Relaxed structures from a DFT study of interstitial H in SiGe (F-43m)

They can include metastable forms and reference structures, such as a clean host or a free molecule. Learned potentials proposed many of the starting structures, and made any amorphous part.

A periodic cell (Ge128HSi128, charge +1), relaxed in HSE06:
257
Lattice="-11.1025 11.1025 11.1025 11.1025 -11.1025 11.1025 11.1025 11.1025 -11.1025" pbc="T T T"
Si 9.643 9.747 -9.643
Ge 8.283 8.308 -8.283
Si 9.709 6.934 -6.92
Si 6.914 9.722 -6.914
Si 12.488 9.714 -6.924
Ge 5.551 13.878 -5.552
Ge 8.32 5.545 -5.54
Ge 13.879 5.551 -5.547
Ge 5.537 8.324 -5.537
Ge 11.1 8.325 -5.541
Ge 8.326 11.104 -5.547
Si 4.168 4.173 -4.169
Si 9.717 4.162 -4.158
Si 15.267 4.162 -4.161
Si 6.937 6.942 -4.158
Si 12.492 6.937 -4.158
Si 4.155 9.717 -4.155
Si 9.712 9.717 -4.158
Si 6.937 12.492 -4.161
Si 4.162 15.264 -4.163
Ge 2.78 2.791 -2.781
Ge 8.33 2.776 -2.772
Ge 13.877 2.776 -2.775
Ge 5.551 5.555 -2.772
Ge 11.103 5.551 -2.772
Ge 2.771 8.327 -2.772
Ge 8.326 8.328 -2.772
Ge 5.551 11.102 -2.775
Ge 2.778 13.872 -2.778
Si 4.201 1.426 -1.402
Si 9.717 1.388 -1.386
Si 15.263 1.389 -1.386
Si 1.39 4.172 -1.39
Si 6.951 4.176 -1.39
Si 12.49 4.163 -1.386
Si 4.163 6.942 -1.386
Si 9.718 6.943 -1.387
Si 1.386 9.714 -1.386
Si 6.938 9.715 -1.386
Si 12.488 9.713 -1.387
Si 4.164 12.488 -1.386
Si 1.386 15.251 -1.387
H 0.706 20.136 -0.706
Ge 8.33 0.001 0.002
Ge 13.875 0.001 0
Ge 2.838 0.063 0.023
Ge 0 2.79 -0.001
Ge 5.573 2.798 0.005
Ge 11.103 2.776 0.001
Ge 16.651 2.777 -0.001
Ge 2.776 5.555 0.002
Ge 8.333 5.558 0.002
Ge 13.878 5.551 0
Ge 0 8.327 -0.001
Ge 5.551 8.328 0.001
Ge 11.103 8.328 0
Ge 2.776 11.1 0
Ge 8.326 11.103 0
Ge -0.003 13.868 0.002
Ge 5.552 13.876 -0.001
Ge 2.779 16.64 -0.012
Ge -0.266 19.164 0.265
Si 9.716 -1.388 1.389
Si 15.26 -1.386 1.39
Si 1.38 1.401 1.388
Si 6.942 1.389 1.388
Si 12.489 1.388 1.389
Si 18.038 1.393 1.391
Si -1.391 4.17 1.39
Si 4.164 4.167 1.388
Si 9.715 4.163 1.387
Si 15.265 4.164 1.388
Si 1.387 6.941 1.389
Si 6.938 6.94 1.387
Si 12.489 6.938 1.386
Si -1.385 9.714 1.384
Si 4.163 9.714 1.389
Si 9.713 9.714 1.386
Si 1.389 12.485 1.39
Si 6.939 12.49 1.388
Si -1.394 15.247 1.393
Si 4.168 15.263 1.391
Si 1.419 17.97 1.459
Ge 2.778 -2.764 2.789
Ge 8.328 -2.775 2.777
Ge 13.874 -2.774 2.776
Ge 0.011 0.004 2.789
Ge 5.553 0.002 2.779
Ge 11.102 0.001 2.776
Ge 16.649 0.001 2.776
Ge -2.776 2.778 2.775
Ge 2.777 2.778 2.78
Ge 8.328 2.776 2.777
Ge 13.877 2.776 2.775
Ge 0 5.553 2.777
Ge 5.551 5.553 2.777
Ge 11.103 5.55 2.774
Ge -2.769 8.325 2.769
Ge 2.776 8.327 2.776
Ge 8.325 8.328 2.774
Ge 0.001 11.099 2.776
Ge 5.551 11.102 2.775
Ge -2.783 13.867 2.782
Ge 2.776 13.874 2.776
Ge -0.019 16.61 2.819
Si 4.168 -4.166 4.167
Si 9.715 -4.163 4.164
Si 15.26 -4.16 4.165
Si 6.94 -1.389 4.164
Si 12.488 -1.387 4.164
Si -1.391 1.393 4.167
Si 4.162 1.387 4.165
Si 9.714 1.387 4.163
Si 15.263 1.39 4.165
Si -4.165 4.164 4.164
Si 1.386 4.165 4.164
Si 6.938 4.163 4.163
Si 12.488 4.163 4.162
Si -1.388 6.94 4.164
Si 4.162 6.939 4.163
Si 9.712 6.937 4.157
Si -4.151 9.717 4.151
Si 1.388 9.713 4.164
Si 6.938 9.713 4.162
Si -1.385 12.485 4.165
Si 4.165 12.488 4.165
Si 1.394 15.241 4.188
Si -4.165 15.265 4.165
Ge 13.88 5.547 5.548
Ge 8.327 5.552 5.549
Ge -5.53 8.322 5.529
Ge 11.103 8.328 5.537
Ge 8.323 11.105 5.549
Ge 8.325 -5.549 5.551
Ge 13.874 -5.547 5.551
Ge 5.552 -2.774 5.553
Ge 11.101 -2.775 5.551
Ge 2.778 0.003 5.558
Ge 8.327 0 5.551
Ge 13.877 -0.001 5.551
Ge 0.001 2.777 5.553
Ge 5.551 2.776 5.552
Ge 11.103 2.774 5.55
Ge -2.774 5.55 5.551
Ge 2.775 5.552 5.551
Ge 0 8.326 5.551
Ge 5.549 8.328 5.55
Ge -2.772 11.099 5.551
Ge 2.774 11.102 5.551
Ge -5.552 13.878 5.551
Ge -0.003 13.864 5.565
Ge 5.55 13.879 5.551
Si 9.714 -6.935 6.938
Si 6.939 -4.164 6.94
Si 12.488 -4.161 6.939
Si 4.164 -1.389 6.942
Si 9.713 -1.389 6.939
Si 1.386 1.389 6.942
Si 6.937 1.385 6.937
Si 12.488 1.385 6.938
Si -1.389 4.164 6.94
Si 4.161 4.162 6.937
Si 9.711 4.16 6.934
Si -4.16 6.939 6.938
Si 1.387 6.938 6.939
Si 6.935 6.936 6.934
Si 12.483 6.939 6.926
Si -6.901 9.729 6.901
Si -1.386 9.713 6.939
Si 4.161 9.713 6.938
Si 9.714 9.708 6.926
Si -4.154 12.496 6.934
Si 1.389 12.483 6.947
Si 6.937 12.49 6.94
Ge 8.323 -8.324 8.325
Ge 5.551 -5.551 8.327
Ge 11.1 -5.547 8.326
Ge 2.776 -2.776 8.329
Ge 8.326 -2.775 8.326
Ge 0 0.001 8.329
Ge 5.551 -0.001 8.328
Ge 11.102 -0.002 8.326
Ge -2.776 2.776 8.327
Ge 2.774 2.776 8.328
Ge 8.326 2.771 8.326
Ge -5.549 5.548 8.325
Ge 11.114 5.538 8.323
Ge 0 5.551 8.326
Ge 5.547 5.551 8.326
Ge -8.265 8.304 8.264
Ge -2.772 8.325 8.326
Ge 2.773 8.327 8.326
Ge 8.313 8.339 8.324
Ge -5.536 11.108 8.322
Ge -0.001 11.099 8.331
Ge 5.544 11.105 8.324
Si -9.494 9.936 9.493
Si 9.714 -9.701 9.722
Si 6.938 -6.937 9.716
Si 4.163 -4.164 9.715
Si 9.713 -4.162 9.715
Si 6.938 -1.389 9.714
Si -1.389 1.388 9.716
Si 4.155 1.38 9.713
Si 9.712 1.383 9.713
Si 6.914 4.139 9.708
Si -4.162 4.163 9.716
Si 1.386 4.163 9.714
Si -6.926 6.939 9.722
Si -1.387 6.938 9.715
Si 4.158 6.937 9.713
Si 9.643 6.868 9.682
Si -4.155 9.717 9.712
Si 1.387 9.713 9.716
Si 6.923 9.714 9.716
Ge 8.325 -5.549 11.102
Ge 5.551 -2.777 11.102
Ge 2.771 -0.004 11.103
Ge 8.326 -0.003 11.101
Ge -0.001 2.776 11.102
Ge 5.537 2.762 11.105
Ge 8.283 5.508 11.121
Ge -2.774 5.55 11.102
Ge 2.772 5.551 11.102
Ge -5.538 8.328 11.102
Ge -0.001 8.328 11.102
Ge 5.54 8.325 11.105
Ge 8.313 11.106 11.091
Si 6.938 -4.163 12.49
Si 4.163 -1.389 12.488
Si 1.386 1.388 12.488
Si 6.937 1.383 12.487
Si -1.388 4.163 12.49
Si 4.158 4.162 12.488
Si -4.158 6.937 12.493
Si 1.387 6.943 12.487
Si 6.919 6.934 12.496
Si -6.927 9.708 12.49
Ge 5.551 -5.553 13.876
Ge 2.776 -2.778 13.874
Ge -0.003 0.001 13.874
Ge 5.551 -0.003 13.874
Ge -2.778 2.776 13.876
Ge 2.772 2.776 13.874
Ge 5.539 5.545 13.885
Ge -5.549 5.552 13.878
Ge -0.002 5.558 13.871
Si 4.164 -4.164 15.262
Si 1.39 -1.385 15.257
Si -1.389 1.389 15.263
Si 4.168 1.393 15.256
Si -4.163 4.163 15.267
Si 1.389 4.176 15.253
Ge 2.78 0.005 16.638
Ge -0.006 2.798 16.632
Si 1.402 1.426 18.003
Ge -0.023 0.063 19.367

A periodic cell (Ge128HSi128, charge -1), relaxed in HSE06:
257
Lattice="-11.1025 11.1025 11.1025 11.1025 -11.1025 11.1025 11.1025 11.1025 -11.1025" pbc="T T T"
Si 9.719 9.729 -9.71
Ge 8.338 8.333 -8.32
H 11.276 8.5 -8.154
Si 12.214 9.439 -7.215
Si 9.719 6.944 -6.925
Si 6.941 9.714 -6.939
Ge 13.876 5.56 -5.552
Ge 8.336 11.101 -5.552
Ge 5.553 13.877 -5.551
Ge 5.554 8.327 -5.55
Ge 11.068 8.294 -5.473
Si 4.162 4.162 -4.162
Si 9.707 4.165 -4.165
Si 15.263 4.169 -4.166
Si 6.94 6.932 -4.165
Si 4.165 9.714 -4.164
Si 6.945 12.488 -4.166
Si 4.164 15.265 -4.164
Si 12.497 6.933 -4.131
Si 9.708 9.723 -4.132
Ge 2.775 2.775 -2.774
Ge 8.327 2.775 -2.774
Ge 13.878 2.778 -2.776
Ge 11.101 5.54 -2.767
Ge 5.55 5.552 -2.774
Ge 2.775 8.328 -2.775
Ge 8.315 8.326 -2.767
Ge 5.553 11.103 -2.776
Si 4.16 1.386 -1.382
Si 9.712 1.386 -1.385
Si 15.265 1.389 -1.389
Si 20.81 1.386 -1.386
Si 6.937 4.162 -1.386
Si 12.487 4.156 -1.381
Si 4.161 6.938 -1.385
Si 9.713 6.939 -1.387
Si 1.387 9.716 -1.387
Si 6.931 9.712 -1.381
Si 4.164 12.49 -1.389
Si 4.161 18.035 -1.386
Ge 2.773 -0.001 0.009
Ge 8.323 -0.001 0.002
Ge 13.879 0 0.001
Ge 5.551 2.776 0.003
Ge 11.101 2.771 0.006
Ge 16.653 2.777 0.001
Ge 2.774 5.549 0.002
Ge 8.326 5.551 0.001
Ge 13.877 5.553 -0.002
Ge 0 8.327 0.002
Ge 5.546 8.326 0.006
Ge 11.104 8.329 -0.003
Ge 2.775 11.104 0.001
Ge 8.328 11.102 -0.003
Ge 5.552 13.878 0.001
Ge 2.762 16.647 -0.007
Ge 0.006 19.436 0.012
Si 4.194 -1.38 1.382
Si 9.712 -1.388 1.389
Si 15.269 -1.388 1.387
Si 1.395 1.42 1.382
Si 6.938 1.389 1.393
Si 12.49 1.385 1.391
Si 18.043 1.386 1.381
Si -1.389 4.164 1.387
Si 4.164 4.163 1.393
Si 9.714 4.164 1.39
Si 15.263 4.166 1.386
Si 1.387 6.938 1.389
Si 6.939 6.939 1.39
Si 12.489 6.941 1.387
Si 4.16 9.715 1.391
Si 9.715 9.714 1.387
Si 1.387 12.494 1.387
Si 6.941 12.488 1.386
Si -1.381 15.272 1.395
Si 4.161 15.268 1.381
Si 1.401 18.046 1.393
Ge -0.034 0.079 2.742
Ge 8.323 -2.774 2.778
Ge 5.547 0.017 2.788
Ge 11.101 -0.001 2.778
Ge 16.657 0.002 2.775
Ge 2.792 2.773 2.788
Ge 8.326 2.778 2.777
Ge 13.878 2.776 2.776
Ge 19.418 2.784 2.775
Ge 0.001 5.548 2.778
Ge 5.553 5.552 2.777
Ge 11.103 5.553 2.776
Ge -2.775 8.327 2.777
Ge 2.774 8.326 2.778
Ge 8.328 8.328 2.776
Ge -0.003 11.105 2.774
Ge 5.551 11.103 2.776
Ge 2.776 13.882 2.775
Ge 5.559 16.643 2.775
Ge 0.006 16.665 2.782
Si 4.194 -4.17 4.171
Si 9.712 -4.162 4.163
Si 15.269 -4.164 4.163
Si 6.932 -1.387 4.165
Si 12.49 -1.39 4.161
Si 4.12 1.345 4.2
Si -1.394 1.42 4.171
Si 9.712 1.388 4.165
Si 15.267 1.388 4.162
Si 1.388 4.158 4.165
Si 6.93 4.156 4.168
Si 12.489 4.164 4.164
Si -1.387 6.938 4.163
Si 4.163 6.937 4.165
Si 9.712 6.937 4.165
Si -4.164 9.716 4.163
Si 1.385 9.715 4.161
Si 6.939 9.714 4.164
Si 12.487 9.712 4.164
Si -1.389 12.494 4.163
Si 4.163 12.492 4.162
Si 1.387 15.268 4.163
Ge 2.639 -0.135 5.416
Ge 13.879 -0.003 5.548
Ge 5.533 2.759 5.541
Ge 8.322 5.547 5.55
Ge 2.772 11.104 5.548
Ge -2.783 16.647 5.539
Ge 13.879 -5.55 5.551
Ge 8.323 -5.549 5.551
Ge 5.547 -2.763 5.569
Ge 11.101 -2.773 5.55
Ge 8.322 0.001 5.552
Ge 0.012 2.773 5.569
Ge 11.101 2.775 5.552
Ge -2.774 5.549 5.551
Ge 2.776 5.547 5.553
Ge 13.877 5.552 5.553
Ge -5.551 8.328 5.552
Ge 0.002 8.326 5.551
Ge 5.55 8.326 5.552
Ge 11.1 8.325 5.553
Ge -2.776 11.104 5.551
Ge 8.327 11.102 5.553
Ge -0.001 13.882 5.553
Ge 5.55 13.88 5.552
Si 9.712 -6.936 6.937
Si 6.938 -4.158 6.941
Si 12.49 -4.16 6.936
Si 4.12 -1.352 6.897
Si 9.712 -1.386 6.939
Si 1.423 1.345 6.897
Si 6.929 1.388 6.939
Si 12.49 1.383 6.934
Si -1.383 4.164 6.941
Si 4.163 4.154 6.939
Si 9.712 4.163 6.94
Si -4.162 6.938 6.937
Si 1.389 6.937 6.939
Si 6.938 6.937 6.941
Si 12.489 6.939 6.942
Si -6.94 9.713 6.941
Si -1.385 9.715 6.936
Si 4.158 9.716 6.934
Si 9.713 9.714 6.942
Si -4.166 12.49 6.941
Si 1.386 12.492 6.939
Si 6.937 12.492 6.939
Ge 8.327 -8.326 8.327
Ge 5.551 -5.548 8.327
Ge 11.101 -5.545 8.322
Ge 2.792 -2.763 8.324
Ge 8.326 -2.774 8.33
Ge 0.012 0.017 8.324
Ge 5.533 -0.011 8.31
Ge 11.101 0 8.327
Ge -2.773 2.776 8.327
Ge 2.764 2.759 8.31
Ge 8.321 2.774 8.325
Ge 13.877 2.769 8.32
Ge 5.549 5.547 8.326
Ge -5.551 5.552 8.326
Ge 0.001 5.552 8.33
Ge 11.1 5.55 8.329
Ge -8.326 8.326 8.33
Ge -2.771 8.326 8.322
Ge 2.776 8.326 8.327
Ge 8.325 8.325 8.329
Ge -5.553 11.103 8.329
Ge 0 11.103 8.328
Ge 5.544 11.102 8.321
Si 6.937 -6.938 9.714
Si 12.487 -6.932 9.708
Si 4.164 -4.158 9.715
Si 9.714 -4.161 9.715
Si 1.388 -1.386 9.709
Si 6.931 -1.383 9.707
Si -1.383 1.389 9.715
Si 4.163 1.388 9.705
Si 9.712 1.389 9.714
Si -4.163 4.163 9.714
Si 1.391 4.156 9.707
Si 6.942 4.167 9.718
Si 12.493 4.155 9.706
Si -1.386 6.94 9.715
Si 4.164 6.937 9.715
Si 9.722 6.947 9.721
Si -9.716 9.714 9.717
Si -4.158 9.712 9.708
Si 1.388 9.714 9.715
Si 6.93 9.718 9.706
Ge 11.101 -8.318 11.092
Ge 8.326 -5.55 11.103
Ge 5.553 -2.774 11.103
Ge 2.776 0.001 11.098
Ge 8.322 -0.001 11.098
Ge 0.001 2.779 11.103
Ge 5.549 2.774 11.098
Ge 11.1 2.778 11.101
Ge 2.774 5.547 11.098
Ge -2.775 5.552 11.103
Ge 8.331 5.556 11.107
Ge -5.544 8.326 11.092
Ge 0 8.328 11.104
Ge 5.553 8.325 11.101
Ge 8.32 11.09 11.096
Si 6.939 -4.161 12.491
Si 4.163 -1.386 12.489
Si 9.712 -1.386 12.488
Si 1.389 1.388 12.489
Si 6.938 1.389 12.489
Si -1.386 4.164 12.491
Si 4.164 4.164 12.489
Si -4.164 6.938 12.49
Si 1.389 6.937 12.488
Si 6.945 6.947 12.498
Ge -8.248 8.293 13.844
Ge 5.546 -5.545 13.878
Ge 2.774 -2.773 13.877
Ge 0.002 -0.001 13.877
Ge 5.55 0.001 13.877
Ge -2.771 2.771 13.878
Ge 2.776 2.776 13.877
Ge 8.325 2.778 13.876
Ge 0 5.553 13.879
Ge 5.553 5.55 13.877
Ge 2.777 8.325 13.876
Si 6.931 -6.932 15.263
Si 4.16 -4.16 15.266
Si -1.385 1.385 15.266
Si 4.158 1.383 15.267
Si -4.158 4.156 15.263
Si 1.388 4.164 15.266
Si 6.93 4.155 15.269
Ge 2.772 -0.003 16.655
Ge 0 2.777 16.654
Ge 5.544 2.769 16.654
Si 1.386 1.388 18.043
Ge -0.001 0.002 19.433

A periodic cell (Ge128HSi128, charge +1), relaxed in DD-r2SCAN (7.7% exact exchange):
257
Lattice="-11.0769 11.0769 11.0769 11.0769 -11.0769 11.0769 11.0769 11.0769 -11.0769" pbc="T T T"
Si 9.622 9.723 -9.622
Ge 8.264 8.289 -8.265
Si 9.686 6.918 -6.903
Si 6.898 9.7 -6.899
Si 12.46 9.691 -6.908
Ge 8.301 5.532 -5.527
Ge 13.847 5.539 -5.534
Ge 5.524 8.305 -5.525
Ge 11.074 8.306 -5.528
Ge 8.307 11.078 -5.534
Ge 5.538 13.846 -5.539
Si 4.159 4.164 -4.159
Si 15.232 4.153 -4.151
Si 6.922 12.464 -4.151
Si 4.153 15.23 -4.153
Si 9.695 4.152 -4.148
Si 6.921 6.926 -4.148
Si 12.463 6.921 -4.149
Si 4.146 9.695 -4.146
Si 9.69 9.695 -4.149
Ge 2.774 2.785 -2.774
Ge 8.311 2.77 -2.766
Ge 13.845 2.77 -2.768
Ge 5.539 5.543 -2.766
Ge 11.078 5.539 -2.766
Ge 2.765 8.308 -2.765
Ge 8.307 8.309 -2.766
Ge 5.538 11.076 -2.768
Ge 2.771 13.84 -2.772
Si 4.192 1.423 -1.399
Si 9.695 1.385 -1.383
Si 15.228 1.386 -1.383
Si 1.387 4.163 -1.387
Si 6.935 4.167 -1.387
Si 12.462 4.154 -1.383
Si 4.153 6.926 -1.383
Si 9.695 6.927 -1.384
Si 1.383 9.692 -1.383
Si 6.922 9.693 -1.383
Si 12.46 9.691 -1.384
Si 4.154 12.46 -1.383
Si 1.383 15.216 -1.383
H 0.702 20.088 -0.703
Ge 8.311 0.001 0.002
Ge 13.844 0.001 0
Ge 2.83 0.061 0.022
Ge 0 2.783 -0.001
Ge 5.56 2.791 0.005
Ge 11.078 2.77 0.001
Ge 16.613 2.771 -0.001
Ge 2.77 5.543 0.002
Ge 8.314 5.546 0.002
Ge 13.846 5.538 0
Ge 0.001 8.308 -0.001
Ge 5.538 8.309 0.001
Ge 11.077 8.309 0
Ge 2.77 11.075 0
Ge 8.307 11.078 0
Ge -0.002 13.836 0.002
Ge 5.539 13.844 -0.001
Ge 2.772 16.603 -0.011
Ge -0.262 19.123 0.262
Si 9.694 -1.385 1.386
Si 15.226 -1.382 1.387
Si 1.377 1.398 1.384
Si 6.926 1.385 1.385
Si 12.46 1.385 1.386
Si 17.997 1.39 1.387
Si -1.388 4.16 1.387
Si 4.154 4.158 1.385
Si 9.692 4.154 1.384
Si 15.23 4.154 1.385
Si 1.384 6.925 1.386
Si 6.922 6.924 1.384
Si 12.461 6.922 1.383
Si -1.382 9.692 1.381
Si 4.154 9.692 1.386
Si 9.691 9.692 1.383
Si 1.386 12.457 1.387
Si 6.923 12.461 1.385
Si -1.391 15.211 1.39
Si 4.158 15.228 1.387
Si 1.415 17.93 1.454
Ge 2.772 -2.758 2.782
Ge 8.309 -2.768 2.77
Ge 13.843 -2.768 2.769
Ge 0.011 0.003 2.782
Ge 5.54 0.002 2.773
Ge 11.077 0.001 2.77
Ge 16.611 0.002 2.769
Ge -2.769 2.772 2.769
Ge 2.771 2.772 2.773
Ge 8.309 2.77 2.771
Ge 13.845 2.77 2.769
Ge 0.001 5.541 2.77
Ge 5.539 5.54 2.771
Ge 11.077 5.538 2.767
Ge -2.763 8.306 2.762
Ge 2.769 8.308 2.77
Ge 8.306 8.309 2.767
Ge 0.001 11.074 2.769
Ge 5.538 11.077 2.769
Ge -2.776 13.835 2.776
Ge 2.77 13.842 2.769
Ge -0.019 16.573 2.812
Si 9.689 6.921 4.148
Si -4.142 9.695 4.141
Si 4.158 -4.156 4.157
Si 9.693 -4.153 4.154
Si 15.225 -4.151 4.156
Si 6.924 -1.386 4.155
Si 12.46 -1.384 4.154
Si -1.388 1.39 4.157
Si 4.153 1.384 4.155
Si 9.692 1.384 4.154
Si 15.228 1.387 4.155
Si -4.155 4.155 4.155
Si 1.383 4.156 4.155
Si 6.922 4.153 4.153
Si 12.46 4.153 4.152
Si -1.385 6.924 4.154
Si 4.153 6.923 4.154
Si 1.385 9.691 4.154
Si 6.922 9.691 4.152
Si -1.382 12.456 4.156
Si 4.156 12.459 4.155
Si -4.155 15.23 4.155
Si 1.391 15.207 4.178
Ge 8.306 -5.536 5.538
Ge 13.842 -5.534 5.538
Ge 5.539 -2.768 5.54
Ge 11.076 -2.768 5.538
Ge 2.771 0.003 5.545
Ge 8.308 0 5.538
Ge 13.845 0 5.538
Ge 0.001 2.771 5.54
Ge 5.538 2.77 5.539
Ge 11.078 2.768 5.537
Ge -2.768 5.537 5.538
Ge 2.769 5.539 5.538
Ge 8.308 5.539 5.536
Ge 13.848 5.535 5.536
Ge -5.517 8.303 5.517
Ge 0.001 8.307 5.538
Ge 5.536 8.309 5.537
Ge 11.077 8.309 5.525
Ge -2.766 11.074 5.538
Ge 2.768 11.076 5.538
Ge 8.304 11.079 5.536
Ge -5.539 13.847 5.538
Ge 5.538 13.847 5.538
Ge -0.003 13.833 5.552
Si 9.691 -6.919 6.923
Si 6.923 -4.154 6.924
Si 12.46 -4.151 6.923
Si 4.154 -1.386 6.925
Si 9.691 -1.385 6.923
Si 1.383 1.386 6.925
Si 6.921 1.382 6.921
Si 12.46 1.383 6.922
Si -1.385 4.154 6.924
Si 4.151 4.153 6.921
Si 9.689 4.151 6.918
Si -4.151 6.923 6.923
Si 1.384 6.922 6.923
Si 6.92 6.921 6.918
Si 12.454 6.924 6.91
Si -6.885 9.707 6.885
Si -1.382 9.691 6.923
Si 4.151 9.691 6.922
Si 9.693 9.685 6.91
Si -4.144 12.467 6.918
Si 1.386 12.454 6.931
Si 6.921 12.461 6.924
Ge -8.247 8.286 8.247
Ge 8.304 -8.305 8.306
Ge 5.538 -5.538 8.308
Ge 11.075 -5.534 8.307
Ge 2.77 -2.769 8.31
Ge 8.307 -2.769 8.307
Ge 0 0.001 8.31
Ge 5.538 -0.001 8.308
Ge 11.077 -0.002 8.307
Ge -2.769 2.77 8.308
Ge 2.768 2.77 8.308
Ge 8.307 2.765 8.306
Ge -5.536 5.535 8.306
Ge 0 5.538 8.307
Ge 5.534 5.539 8.306
Ge 11.088 5.526 8.305
Ge -2.766 8.306 8.307
Ge 2.767 8.308 8.307
Ge 8.295 8.319 8.305
Ge -5.523 11.082 8.303
Ge -0.001 11.073 8.312
Ge 5.532 11.08 8.305
Si -9.472 9.913 9.472
Si 9.693 -9.679 9.7
Si 6.922 -6.921 9.694
Si 4.154 -4.155 9.693
Si 9.691 -4.152 9.693
Si 6.922 -1.386 9.692
Si -1.386 1.385 9.693
Si 4.146 1.377 9.69
Si 9.69 1.38 9.69
Si 6.898 4.13 9.685
Si -4.153 4.153 9.694
Si 1.383 4.154 9.692
Si -6.911 6.924 9.7
Si -1.383 6.922 9.693
Si 4.149 6.921 9.69
Si 9.622 6.853 9.661
Si -4.145 9.695 9.69
Si 1.384 9.691 9.694
Si 6.908 9.691 9.694
Ge 8.306 -5.536 11.076
Ge 5.538 -2.77 11.076
Ge 2.765 -0.004 11.077
Ge 8.307 -0.003 11.076
Ge -0.001 2.77 11.076
Ge 5.524 2.756 11.08
Ge -2.767 5.538 11.076
Ge 2.766 5.539 11.076
Ge 8.264 5.496 11.096
Ge -5.525 8.309 11.076
Ge -0.001 8.309 11.076
Ge 5.528 8.306 11.079
Ge 8.295 11.08 11.066
Si 6.922 -4.153 12.461
Si 4.153 -1.386 12.459
Si 1.383 1.385 12.459
Si 6.921 1.379 12.459
Si -1.384 4.154 12.461
Si 4.148 4.152 12.459
Si -4.148 6.921 12.464
Si 1.384 6.927 12.458
Si 6.903 6.918 12.467
Si -6.911 9.685 12.461
Ge 5.539 -5.54 13.844
Ge 2.77 -2.771 13.842
Ge -0.002 0.001 13.842
Ge 5.539 -0.003 13.842
Ge -2.771 2.77 13.844
Ge 2.766 2.77 13.842
Ge -5.536 5.539 13.846
Ge -0.002 5.546 13.839
Ge 5.527 5.532 13.853
Si 4.154 -4.154 15.227
Si 1.387 -1.382 15.222
Si -1.385 1.385 15.227
Si 4.159 1.39 15.221
Si -4.153 4.153 15.232
Si 1.386 4.166 15.218
Ge 2.774 0.005 16.6
Ge -0.006 2.791 16.594
Si 1.399 1.423 17.962
Ge -0.022 0.061 19.324
